Relaxed structures from a DFT study of these cases:
- an inhibitor layer of CF3COOH (bound by CF3COOH → C2OF3* + O* + ½ H2) on bare Mo(110)
- a full inhibitor layer of CF3COOH (bound by CF3COOH → C2OF3* + O* + ½ H2) on bare Mo(110)

They can include metastable forms and reference structures, such as a clean host or a free molecule. Learned potentials proposed many of the starting structures, and made any amorphous part.

A slab (C2F3Mo88O2), relaxed in r2SCAN+rVV10 with the first 44 atoms held:
95
Lattice="12.9631 0 0 -6.1003 11.8623 0 0 0 25" pbc="T T F"
Mo 6.482 0 6
Mo 9.15 0.539 6
Mo 11.819 1.078 6
Mo 1.525 1.618 6
Mo 4.194 2.157 6
Mo 6.863 2.696 6
Mo 9.532 3.235 6
Mo -0.762 3.774 6
Mo 1.906 4.314 6
Mo 4.575 4.853 6
Mo 7.244 5.392 6
Mo -3.05 5.931 6
Mo -0.381 6.47 6
Mo 2.288 7.01 6
Mo 4.957 7.549 6
Mo 7.625 8.088 6
Mo -2.669 8.627 6
Mo 0 9.166 6
Mo 2.669 9.706 6
Mo 5.338 10.245 6
Mo -4.957 10.784 6
Mo -2.288 11.323 6
Mo 0 0 8.223
Mo 2.669 0.539 8.223
Mo 5.338 1.078 8.223
Mo 8.007 1.618 8.223
Mo 10.676 2.157 8.223
Mo 0.381 2.696 8.223
Mo 3.05 3.235 8.223
Mo 5.719 3.774 8.223
Mo 8.388 4.314 8.223
Mo -1.906 4.853 8.223
Mo 0.763 5.392 8.223
Mo 3.431 5.931 8.223
Mo 6.1 6.47 8.223
Mo 8.769 7.01 8.223
Mo -1.525 7.549 8.223
Mo 1.144 8.088 8.223
Mo 3.813 8.627 8.223
Mo 6.482 9.166 8.223
Mo -3.813 9.706 8.223
Mo -1.144 10.245 8.223
Mo 1.525 10.784 8.223
Mo 4.194 11.323 8.223
Mo 9.536 3.244 10.446
Mo 4.589 4.85 10.448
Mo -3.031 5.905 10.418
Mo 2.664 9.699 10.448
Mo -4.947 10.782 10.45
Mo 9.148 0.546 10.478
Mo 11.824 1.081 10.476
Mo 1.531 1.609 10.477
Mo 4.197 2.158 10.458
Mo 6.865 2.696 10.461
Mo -0.753 3.766 10.469
Mo 1.912 4.319 10.45
Mo 7.259 5.403 10.485
Mo -0.378 6.475 10.457
Mo 2.29 7.005 10.45
Mo 4.967 7.558 10.48
Mo 7.615 8.098 10.486
Mo -2.68 8.613 10.473
Mo -0.008 9.168 10.459
Mo 5.333 10.27 10.457
Mo -2.294 11.322 10.458
Mo 0.377 11.858 10.457
Mo 2.646 0.545 12.582
Mo 5.332 1.076 12.601
Mo 7.98 1.607 12.575
Mo 0.476 2.803 12.582
Mo 3.082 3.264 12.608
Mo 5.731 3.773 12.599
Mo 8.415 4.305 12.591
Mo -1.909 4.837 12.572
Mo 0.765 5.414 12.61
Mo 3.452 5.925 12.587
Mo -1.524 7.555 12.599
Mo 1.137 8.092 12.586
Mo 3.755 8.636 12.571
Mo -3.862 9.729 12.642
Mo -1.158 10.25 12.578
Mo 1.521 10.796 12.599
Mo 4.133 11.262 12.61
Mo 12.938 0.018 12.679
Mo 10.694 2.162 12.67
Mo 6.055 6.435 12.662
Mo 8.881 6.968 12.657
Mo 6.5 9.217 12.662
O 11.379 0.638 13.804
C 7.995 8.245 14.139
O 6.64 7.814 14.184
F -3.483 9.592 15.356
C 8.374 8.792 15.487
F 7.412 9.55 16.037
F 8.689 7.845 16.38
